Relaxed structures from a DFT study of interstitial F in amorphous In-Ga-Zn oxide (In:Ga:Zn = 1:3:2)

They can include metastable forms and reference structures, such as a clean host or a free molecule. Learned potentials proposed many of the starting structures, and made any amorphous part.

A periodic cell (FGa36In12O96Zn24, charge -1), relaxed in r2SCAN:
169
Lattice="12.9185 0 0 0 12.9185 0 0 0 12.9185" pbc="T T T"
O 2.478 2.273 0.069
O 10.745 11.875 0.204
Ga 10.383 4.888 0.299
O 2.089 5.184 0.402
Zn 4.803 8.818 0.51
Zn 6.644 1.294 0.61
O 6.48 3.181 0.636
O 4.695 10.894 0.683
O 7.124 12.239 0.682
Zn 7.446 6.269 0.798
Ga 11.072 1.76 0.905
O 1.334 7.91 0.924
O 11.375 3.584 1.206
O 0.599 10.815 1.157
In 2.665 11.328 1.179
O 11.494 8.147 1.259
O 5.46 5.621 1.445
O 8.629 9.812 1.384
Ga 12.113 11.939 1.429
In 9.025 12.074 1.37
O 12.571 0.794 1.486
O 9.222 5.64 1.459
Zn 1.457 1.604 1.671
Ga 5.729 12.02 1.899
O 9.741 1.128 1.99
Ga 5.566 3.91 2.03
Ga 0.016 7.371 2.099
O 2.57 0.151 2.324
Zn 10.292 9.232 2.307
O 7.287 7.367 2.387
O 4.677 8.415 2.377
In 2.24 4.789 2.451
O 6.02 0.849 2.563
O 0.972 3.171 2.712
O 3.916 3.382 2.746
Ga 12.244 3.983 2.817
O 0.085 5.683 2.774
Ga 5.383 6.81 2.844
Zn 7.149 9.225 2.76
O 11.433 10.851 2.881
O 2.574 10.232 2.978
Zn 8.968 6.517 3.178
Zn 2.826 8.235 3.248
O 5.989 10.768 3.204
Zn 0.599 10.303 3.433
O 8.715 11.698 3.417
O 6.671 3.695 3.525
O 3.223 6.284 3.457
O 0.59 8.352 3.563
O 9.937 8.104 3.826
Zn 9.993 1.783 3.857
Ga 6.701 1.856 3.951
O 11.019 3.535 4.116
Zn 4.236 10.324 4.132
Ga 2.412 12.705 4.13
Ga 10.334 11.604 4.219
Ga 3.715 2.64 4.436
O 5.927 6.361 4.538
O 11.096 0.268 4.621
Zn 7.268 11.255 4.618
O 0.79 11.909 4.609
O 8.291 1.66 4.785
O 8.798 5.375 4.788
O 3.939 12.053 4.847
O 2.332 1.476 4.862
O 7.4 9.212 4.902
Ga 7.004 4.908 4.983
O 3.904 8.674 5.044
Zn 12.901 7.368 5.086
O 5.301 1.928 5.21
Ga 9.18 8.835 5.312
Ga 10.438 4.75 5.449
Zn 3.25 5.735 5.385
O 3.06 3.864 5.634
Ga 12.588 0.01 5.659
O 9.981 10.51 5.656
O 11.683 6.071 5.904
In 5.78 8.079 5.907
O 1.528 6.625 6.126
O 6.742 12.268 6.111
Zn 4.775 0.118 6.212
O 12.618 8.891 6.377
Zn 8.017 0.859 6.526
O 6.278 4.309 6.533
O 12.748 1.556 6.554
In 1.839 2.429 6.751
O 4.218 6.692 6.803
In 2.739 8.184 6.816
O 9.452 7.986 6.896
O 2.314 10.238 7.008
Ga 5.451 2.773 7.143
O 10.331 3.872 7.071
O 9.743 0.328 7.189
Zn 0.315 5.522 7.211
O 6.93 6.947 7.237
O 3.889 1.604 7.333
O 12.452 11.781 7.311
O 5.507 9.666 7.383
Ga 0.541 10.185 7.364
Ga 6.435 11.236 7.64
In 10.151 11.278 7.629
In 10.839 1.98 7.707
In 11.381 7.873 7.7
O 6.847 1.72 7.851
O 0.8 3.841 7.871
In 5.476 5.764 8.143
O 4.874 12.218 8.154
Ga 8.279 7.553 8.261
O 8.11 10.987 8.334
O 4.773 3.859 8.597
Zn 10.566 5.039 8.635
In 3.86 10.371 8.637
O 12.215 6.325 8.741
O 10.696 9.567 8.707
Zn 0.231 0.069 8.782
O 1.659 1.413 8.752
Ga 3.419 0.619 8.87
O 3.043 8.432 8.948
O 0.358 9.464 9.125
O 9.194 6.218 9.177
O 12.018 1.539 9.383
Ga 0.382 2.938 9.441
O 2.598 11.908 9.443
O 9.31 2.182 9.455
Ga 7.555 1.643 9.569
O 7.733 8.355 9.821
O 11.56 4 9.959
O 5.443 6.787 9.992
O 10.296 11.721 10.017
Ga 1.642 8.491 10.098
Ga 11.734 10.212 10.092
Ga 8.474 11.498 10.075
Ga 4.863 3.191 10.278
O 7.236 12.873 10.275
O 3.949 1.567 10.394
O 5.212 10.188 10.382
Ga 6.003 8.498 10.461
O 12.805 11.809 10.517
O 6.677 2.968 10.569
Zn 12.741 5.57 10.647
Ga 10.392 2.825 10.79
O 1.11 3.932 10.809
Zn 8.292 6.59 10.83
O 1.223 6.969 11.03
Ga 1.663 11.474 10.95
Zn 11.215 12.79 11.351
O 4.118 4.283 11.52
O 1.877 9.741 11.5
O 11.819 9.141 11.599
O 7.929 10.679 11.593
In 5.986 11.677 11.729
Zn 5.097 5.992 11.792
O 9.394 4.014 11.897
O 11.104 1.644 12.001
O 7.097 5.511 11.967
Ga 3.462 1.005 12.129
Ga 7.548 3.646 12.096
Ga 2.395 3.862 12.075
O 11.536 5.995 12.249
O 9.181 7.741 12.219
F 8.216 1.742 12.325
O 2.346 12.465 12.31
O 3.918 7.434 12.386
Ga 10.982 7.729 12.43
O 6.438 8.462 12.371
O 5.098 0.457 12.618
Ga 2.221 6.889 12.601
Ga 8.127 9.188 12.613
Zn 0.423 9.352 12.824

A periodic cell (FGa36In12O96Zn24, charge -1), relaxed in HSE06:
169
Lattice="12.9185 0 0 0 12.9185 0 0 0 12.9185" pbc="T T T"
O 2.49 2.264 0.051
O 10.745 11.883 0.22
Ga 10.377 4.88 0.297
O 2.105 5.175 0.397
Zn 4.798 8.812 0.507
Zn 6.607 1.293 0.618
O 6.448 3.186 0.641
O 4.681 10.903 0.705
O 7.127 12.225 0.683
Zn 7.462 6.252 0.797
Ga 11.069 1.751 0.896
O 1.315 7.892 0.905
O 0.604 10.823 1.142
O 11.358 3.573 1.204
In 2.662 11.339 1.195
O 11.49 8.136 1.254
O 8.659 9.824 1.36
Ga 12.12 11.94 1.431
In 9.025 12.083 1.369
O 12.57 0.792 1.467
O 5.506 5.634 1.482
O 9.229 5.639 1.461
Zn 1.455 1.607 1.655
Ga 5.744 11.993 1.901
O 9.755 1.111 1.991
Ga 5.56 3.922 2.047
Ga 0.013 7.366 2.097
O 2.551 0.149 2.334
Zn 10.32 9.243 2.305
In 2.221 4.791 2.445
O 7.322 7.41 2.368
O 4.653 8.387 2.369
O 6.021 0.825 2.563
O 0.966 3.175 2.697
O 0.057 5.672 2.739
O 3.912 3.403 2.765
Ga 12.236 3.975 2.806
Ga 5.488 6.861 2.834
Zn 7.258 9.268 2.783
O 11.45 10.858 2.885
O 2.571 10.214 2.97
Zn 8.985 6.519 3.182
O 6.003 10.753 3.21
Zn 2.841 8.21 3.259
Zn 0.613 10.296 3.444
O 8.728 11.655 3.407
O 6.67 3.689 3.531
O 3.123 6.266 3.501
O 0.562 8.346 3.562
O 9.911 8.131 3.825
Zn 9.991 1.772 3.858
Ga 6.689 1.852 3.946
O 11.021 3.523 4.108
Zn 4.229 10.327 4.121
Ga 2.408 12.721 4.139
Ga 10.341 11.593 4.219
Ga 3.708 2.659 4.452
O 5.966 6.384 4.53
O 11.092 0.252 4.634
Zn 7.272 11.261 4.627
O 0.793 11.916 4.615
O 8.277 1.629 4.766
O 8.808 5.359 4.781
O 3.927 12.054 4.847
O 2.335 1.486 4.874
O 7.413 9.219 4.925
Ga 7.01 4.91 4.98
Zn 12.909 7.377 5.107
O 3.921 8.682 5.058
O 5.295 1.933 5.203
Ga 9.189 8.841 5.334
Ga 10.449 4.733 5.444
Zn 3.195 5.733 5.408
Ga 12.587 0.006 5.665
O 3.049 3.858 5.663
O 9.981 10.517 5.667
O 11.694 6.046 5.886
In 5.783 8.085 5.91
O 6.741 12.269 6.119
Zn 4.774 0.123 6.206
O 1.518 6.661 6.185
O 12.588 8.903 6.38
Zn 8.021 0.862 6.526
O 6.275 4.313 6.521
O 12.748 1.551 6.555
In 1.835 2.427 6.759
O 4.221 6.691 6.796
In 2.768 8.191 6.831
O 9.462 7.978 6.909
O 2.305 10.223 7.024
Ga 5.459 2.779 7.145
O 10.339 3.855 7.064
O 9.75 0.336 7.202
Zn 0.292 5.52 7.221
O 6.92 6.956 7.234
O 3.903 1.612 7.336
O 12.459 11.779 7.311
O 5.506 9.669 7.391
Ga 0.534 10.178 7.366
Ga 6.432 11.237 7.642
In 10.149 11.289 7.63
In 10.848 1.978 7.71
In 11.384 7.896 7.716
O 6.856 1.734 7.85
O 0.799 3.839 7.874
In 5.473 5.773 8.132
O 4.87 12.215 8.149
Ga 8.276 7.533 8.258
O 8.111 11.006 8.332
O 4.805 3.871 8.6
Zn 10.543 5.028 8.635
In 3.863 10.379 8.642
O 1.668 1.409 8.733
O 12.172 6.329 8.737
O 10.706 9.591 8.699
Zn 0.234 0.072 8.78
Ga 3.424 0.619 8.862
O 3.05 8.45 8.954
O 0.35 9.444 9.12
O 9.146 6.179 9.17
O 12.028 1.547 9.373
Ga 0.377 2.945 9.438
O 9.31 2.187 9.459
O 2.61 11.909 9.452
Ga 7.559 1.649 9.567
O 7.739 8.356 9.807
O 11.55 3.997 9.961
O 5.456 6.807 9.969
O 10.299 11.716 10.024
Ga 1.644 8.488 10.093
Ga 11.739 10.213 10.093
Ga 8.48 11.505 10.07
Ga 4.864 3.188 10.271
O 7.251 12.88 10.272
O 3.941 1.573 10.383
O 5.225 10.203 10.377
Ga 6.016 8.515 10.45
O 12.813 11.804 10.511
O 6.671 2.953 10.58
Zn 12.731 5.568 10.65
Ga 10.382 2.829 10.795
O 1.1 3.922 10.815
Zn 8.279 6.593 10.83
O 1.231 6.963 11.017
Ga 1.669 11.472 10.951
Zn 11.218 12.778 11.361
O 4.106 4.288 11.492
O 1.867 9.738 11.485
O 11.812 9.138 11.597
O 7.925 10.679 11.577
In 6.004 11.683 11.717
Zn 5.088 6 11.75
O 9.379 4.001 11.911
O 11.086 1.639 11.996
O 7.086 5.505 11.965
Ga 3.465 0.993 12.112
Ga 7.529 3.64 12.107
Ga 2.396 3.856 12.067
O 11.511 5.996 12.241
O 9.175 7.748 12.212
O 2.356 12.455 12.311
F 8.197 1.743 12.364
O 3.911 7.425 12.383
Ga 10.973 7.73 12.431
O 6.436 8.482 12.36
O 5.105 0.444 12.579
Ga 2.218 6.88 12.595
Ga 8.127 9.195 12.604
Zn 0.425 9.351 12.818
